Relaxed structures from a DFT study of these cases:
- solid Ga(py)Br3; molecular crystal, 4 formula units per primitive cell
- gaseous Ga(py)Br3; 4 formula units per primitive cell

They can include metastable forms, forms that only their symmetry keeps from distorting, and reference structures, such as a clean host or a free molecule. Many lattices were held, and may come from another functional.

The crystal (GaC5H5NBr3), relaxed in rev-vdW-DF2 with the lattice free:
{"group": "P2_1/c", "cell": {"a": 6.714, "b": 16.16, "c": 10.196, "beta": 116.92}, "sites": [["Br", "4e", 0.038, 0.1238, 0.5145], ["Br", "4e", 0.3352, 0.6883, 0.7778], ["Br", "4e", 0.3466, 0.1234, 0.9389], ["C", "4e", 0.0244, 0.5846, 0.3622], ["C", "4e", 0.0282, 0.168, 0.1429], ["C", "4e", 0.144, 0.0284, 0.2191], ["C", "4e", 0.3608, 0.0574, 0.3046], ["C", "4e", 0.4024, 0.1416, 0.3065], ["Ga", "4e", 0.3172, 0.1851, 0.7236], ["H", "4e", 0.0964, 0.7143, 0.421], ["H", "4e", 0.1065, 0.5375, 0.7158], ["H", "4e", 0.1963, 0.5646, 0.43], ["H", "4e", 0.4308, 0.6673, 0.1292], ["H", "4e", 0.4978, 0.0153, 0.3694], ["N", "4e", 0.2382, 0.1955, 0.226]]}

A free molecule (3 Br, 5 C, 1 Ga, 5 H and 1 N atoms), relaxed in rev-vdW-DF2:
15
pbc="F F F"
H 1.527 2.459 1.691
H -0.871 1.859 2.163
H 2.774 1.149 -0.058
H -1.916 -0.025 0.872
H 1.571 -0.705 -1.26
Br -2.543 -2.861 0.269
Br 0.513 -3.161 -2.189
Br -2.333 -0.546 -2.876
C 1.038 1.649 1.148
C -0.292 1.321 1.413
C 1.734 0.927 0.179
C -0.883 0.285 0.703
C 1.081 -0.098 -0.495
N -0.203 -0.407 -0.232
Ga -1.195 -1.846 -1.326

A free molecule (3 Br, 5 C, 1 Ga, 5 H and 1 N atoms), relaxed in rev-vdW-DF2:
15
pbc="F F F"
H 1.764 1.513 2.415
H 1.748 -0.992 2.185
H 0.421 2.881 0.786
H 0.393 -2.022 0.341
H -0.883 1.684 -1.005
Br 0.339 -2.334 -2.953
Br -2.38 0.509 -3.044
Br -2.746 -2.532 -0.574
C 1.186 1.031 1.625
C 1.181 -0.359 1.502
C 0.444 1.793 0.725
C 0.436 -0.941 0.487
C -0.281 1.146 -0.269
N -0.279 -0.195 -0.379
Ga -1.344 -1.183 -1.841
